Relaxed crystal structures

Nb3Pt (Pm-3n), relaxed in PBE:
{"group": "Pm-3n", "cell": {"a": 5.189}, "sites": [["Nb", "6c", 0.25, 0, 0.5], ["Pt", "2a", 0, 0, 0]]}

NbB2 (P6/mmm), relaxed in PBE:
{"group": "P6/mmm", "cell": {"a": 3.109, "c": 3.326}, "sites": [["Nb", "1a", 0, 0, 0], ["B", "2d", "1/3", "2/3", 0.5]]}

Nb3B4 (Immm), relaxed in PBE:
{"group": "Immm", "cell": {"a": 3.31, "b": 14.119, "c": 3.149}, "sites": [["Nb", "2c", 0.5, 0.5, 0], ["Nb", "4g", 0, 0.185, 0], ["B", "4g", 0, 0.3677, 0], ["B", "4h", 0, 0.4358, 0.5]]}

Nb2OsB2 (P4/mnc), relaxed in PBE:
{"group": "P4/mnc", "cell": {"a": 5.92, "c": 6.869}, "sites": [["Nb", "8h", 0.1864, 0.6644, 0], ["Os", "4e", 0, 0, 0.2204], ["B", "8g", 0.3865, 0.8865, 0.25]]}

Nb3BeB5 (P-62m), relaxed in PBE:
{"group": "P-62m", "cell": {"a": 5.489, "c": 3.284}, "sites": [["Nb", "3f", 0.6636, 0, 0], ["Be", "1b", 0, 0, 0.5], ["B", "2d", "1/3", "2/3", 0.5], ["B", "3g", 0.3445, 0, 0.5]]}

Zr3BeB5 (P-62m), relaxed in PBE:
{"group": "P-62m", "cell": {"a": 5.629, "c": 3.514}, "sites": [["Zr", "3f", 0.6631, 0, 0], ["Be", "1b", 0, 0, 0.5], ["B", "2d", "1/3", "2/3", 0.5], ["B", "3g", 0.348, 0, 0.5]]}

NbFeB (P-62m), relaxed in PBE:
{"group": "P-62m", "cell": {"a": 6.016, "c": 3.178}, "sites": [["Nb", "3g", 0.5894, 0, 0.5], ["Fe", "3f", 0.2401, 0, 0], ["B", "2c", "1/3", "2/3", 0], ["B", "1b", 0, 0, 0.5]]}

NbB2 (I41/amd), relaxed in PBE:
{"group": "I4_1/amd", "origin": 1, "cell": {"a": 3.208, "c": 10.804}, "sites": [["Nb", "4a", 0, 0, 0], ["B", "8e", 0, 0, 0.4168]]}

ZrB2 (I41/amd), relaxed in PBE:
{"group": "I4_1/amd", "origin": 1, "cell": {"a": 3.336, "c": 11.076}, "sites": [["Zr", "4a", 0, 0, 0], ["B", "8e", 0, 0, 0.4181]]}
